Relaxed structures from a DFT study of CNH2 adsorbed on Ru(0001)

They can include metastable forms and reference structures, such as a clean host or a free molecule. Learned potentials proposed many of the starting structures, and made any amorphous part.

A slab (CH2NRu64), relaxed in rev-vdW-DF2 with the first 32 atoms held:
68
Lattice="10.8425 0 0 -5.4212 9.3898 0 0 0 22.5" pbc="T T F"
Ru 0 1.565 6
Ru 2.711 1.565 6
Ru 5.421 1.565 6
Ru 8.132 1.565 6
Ru -1.355 3.912 6
Ru 1.355 3.912 6
Ru 4.066 3.912 6
Ru 6.777 3.912 6
Ru -2.711 6.26 6
Ru 0 6.26 6
Ru 2.711 6.26 6
Ru 5.421 6.26 6
Ru -4.066 8.607 6
Ru -1.355 8.607 6
Ru 1.355 8.607 6
Ru 4.066 8.607 6
Ru 1.355 0.783 8.138
Ru 4.066 0.783 8.138
Ru 6.777 0.783 8.138
Ru 9.487 0.783 8.138
Ru 0 3.13 8.138
Ru 2.711 3.13 8.138
Ru 5.421 3.13 8.138
Ru 8.132 3.13 8.138
Ru -1.355 5.477 8.138
Ru 1.355 5.477 8.138
Ru 4.066 5.477 8.138
Ru 6.777 5.477 8.138
Ru -2.711 7.825 8.138
Ru 0 7.825 8.138
Ru 2.711 7.825 8.138
Ru 5.421 7.825 8.138
Ru 5.437 6.26 10.245
Ru 0.005 1.561 10.266
Ru 2.716 1.564 10.272
Ru 5.427 1.558 10.266
Ru 8.138 1.559 10.267
Ru -1.35 3.908 10.268
Ru 1.361 3.91 10.266
Ru 4.069 3.909 10.282
Ru 6.78 3.916 10.268
Ru -2.712 6.26 10.274
Ru 0.012 6.255 10.272
Ru 2.716 6.255 10.283
Ru -4.064 8.6 10.271
Ru -1.338 8.609 10.268
Ru 1.356 8.605 10.268
Ru 4.082 8.6 10.267
Ru 1.352 0.774 12.336
Ru 4.069 0.79 12.329
Ru 6.788 0.789 12.329
Ru 9.497 0.759 12.335
Ru 0.002 3.128 12.33
Ru 2.702 3.108 12.333
Ru 5.424 3.076 12.326
Ru 8.12 3.145 12.333
Ru -1.363 5.479 12.334
Ru 1.337 5.475 12.335
Ru -2.668 7.848 12.328
Ru 0.01 7.815 12.331
Ru 2.673 7.847 12.324
Ru 4.006 5.439 12.394
Ru 6.859 5.421 12.41
Ru 5.418 7.922 12.416
C 5.494 6.296 13.56
N 4.64 5.802 14.549
H 4.937 4.977 15.076
H 4.075 6.47 15.08

A slab (CH2NRu64), relaxed in rev-vdW-DF2 with the first 32 atoms held:
68
Lattice="10.8425 0 0 -5.4212 9.3898 0 0 0 22.5" pbc="T T F"
Ru 0 1.565 6
Ru 2.711 1.565 6
Ru 5.421 1.565 6
Ru 8.132 1.565 6
Ru -1.355 3.912 6
Ru 1.355 3.912 6
Ru 4.066 3.912 6
Ru 6.777 3.912 6
Ru -2.711 6.26 6
Ru 0 6.26 6
Ru 2.711 6.26 6
Ru 5.421 6.26 6
Ru -4.066 8.607 6
Ru -1.355 8.607 6
Ru 1.355 8.607 6
Ru 4.066 8.607 6
Ru 1.355 0.783 8.138
Ru 4.066 0.783 8.138
Ru 6.777 0.783 8.138
Ru 9.487 0.783 8.138
Ru 0 3.13 8.138
Ru 2.711 3.13 8.138
Ru 5.421 3.13 8.138
Ru 8.132 3.13 8.138
Ru -1.355 5.477 8.138
Ru 1.355 5.477 8.138
Ru 4.066 5.477 8.138
Ru 6.777 5.477 8.138
Ru -2.711 7.825 8.138
Ru 0 7.825 8.138
Ru 2.711 7.825 8.138
Ru 5.421 7.825 8.138
Ru 2.709 1.566 10.245
Ru 0.013 1.561 10.272
Ru 5.428 1.561 10.286
Ru 8.137 1.559 10.271
Ru -1.36 3.915 10.267
Ru 1.365 3.903 10.272
Ru 4.065 3.905 10.265
Ru 6.789 3.909 10.268
Ru -2.702 6.251 10.268
Ru 0.008 6.258 10.271
Ru 2.718 6.255 10.268
Ru 5.43 6.255 10.264
Ru -4.06 8.611 10.265
Ru -1.349 8.604 10.286
Ru 1.362 8.604 10.266
Ru 4.074 8.604 10.268
Ru 6.801 0.783 12.333
Ru 9.5 0.782 12.337
Ru -0.035 3.15 12.327
Ru 8.127 3.118 12.331
Ru 5.467 3.157 12.326
Ru -1.347 5.488 12.331
Ru 1.363 5.467 12.337
Ru 4.063 5.456 12.335
Ru 6.774 5.479 12.328
Ru -2.711 7.771 12.326
Ru 0.012 7.803 12.333
Ru 2.714 7.823 12.331
Ru 5.439 7.838 12.335
Ru 1.277 0.725 12.413
Ru 4.128 0.746 12.392
Ru 2.721 3.226 12.413
C 2.645 1.603 13.56
N 3.499 1.109 14.549
H 3.203 0.285 15.077
H 4.066 1.777 15.078

A slab (CH2NRu64), relaxed in rev-vdW-DF2 with the first 32 atoms held:
68
Lattice="10.8425 0 0 -5.4212 9.3898 0 0 0 22.5" pbc="T T F"
Ru 0 1.565 6
Ru 2.711 1.565 6
Ru 5.421 1.565 6
Ru 8.132 1.565 6
Ru -1.355 3.912 6
Ru 1.355 3.912 6
Ru 4.066 3.912 6
Ru 6.777 3.912 6
Ru -2.711 6.26 6
Ru 0 6.26 6
Ru 2.711 6.26 6
Ru 5.421 6.26 6
Ru -4.066 8.607 6
Ru -1.355 8.607 6
Ru 1.355 8.607 6
Ru 4.066 8.607 6
Ru 1.355 0.783 8.138
Ru 4.066 0.783 8.138
Ru 6.777 0.783 8.138
Ru 9.487 0.783 8.138
Ru 0 3.13 8.138
Ru 2.711 3.13 8.138
Ru 5.421 3.13 8.138
Ru 8.132 3.13 8.138
Ru -1.355 5.477 8.138
Ru 1.355 5.477 8.138
Ru 4.066 5.477 8.138
Ru 6.777 5.477 8.138
Ru -2.711 7.825 8.138
Ru 0 7.825 8.138
Ru 2.711 7.825 8.138
Ru 5.421 7.825 8.138
Ru 2.706 1.546 10.228
Ru 5.436 6.273 10.227
Ru 0.012 1.565 10.27
Ru 5.42 1.562 10.268
Ru 8.133 1.564 10.265
Ru -1.346 3.911 10.268
Ru 1.367 3.903 10.275
Ru 4.071 3.909 10.271
Ru 6.779 3.915 10.269
Ru -2.703 6.252 10.274
Ru -0.004 6.262 10.273
Ru 2.725 6.255 10.275
Ru -4.062 8.605 10.269
Ru -1.344 8.604 10.274
Ru 1.361 8.6 10.268
Ru 4.072 8.597 10.27
Ru 1.357 0.796 12.328
Ru 4.055 0.803 12.324
Ru 6.774 0.778 12.329
Ru 9.479 0.787 12.326
Ru -0.038 3.097 12.336
Ru 5.454 3.111 12.336
Ru 8.135 3.134 12.329
Ru -1.378 5.477 12.33
Ru 6.753 5.477 12.324
Ru -2.711 7.825 12.331
Ru -0.011 7.845 12.33
Ru 5.41 7.816 12.328
Ru 2.72 7.874 12.336
Ru 2.723 3.112 12.417
Ru 1.291 5.514 12.41
Ru 4.088 5.476 12.417
C 2.792 4.648 13.673
N 1.92 5.151 14.62
H 1.32 4.5 15.133
H 2.183 5.997 15.133
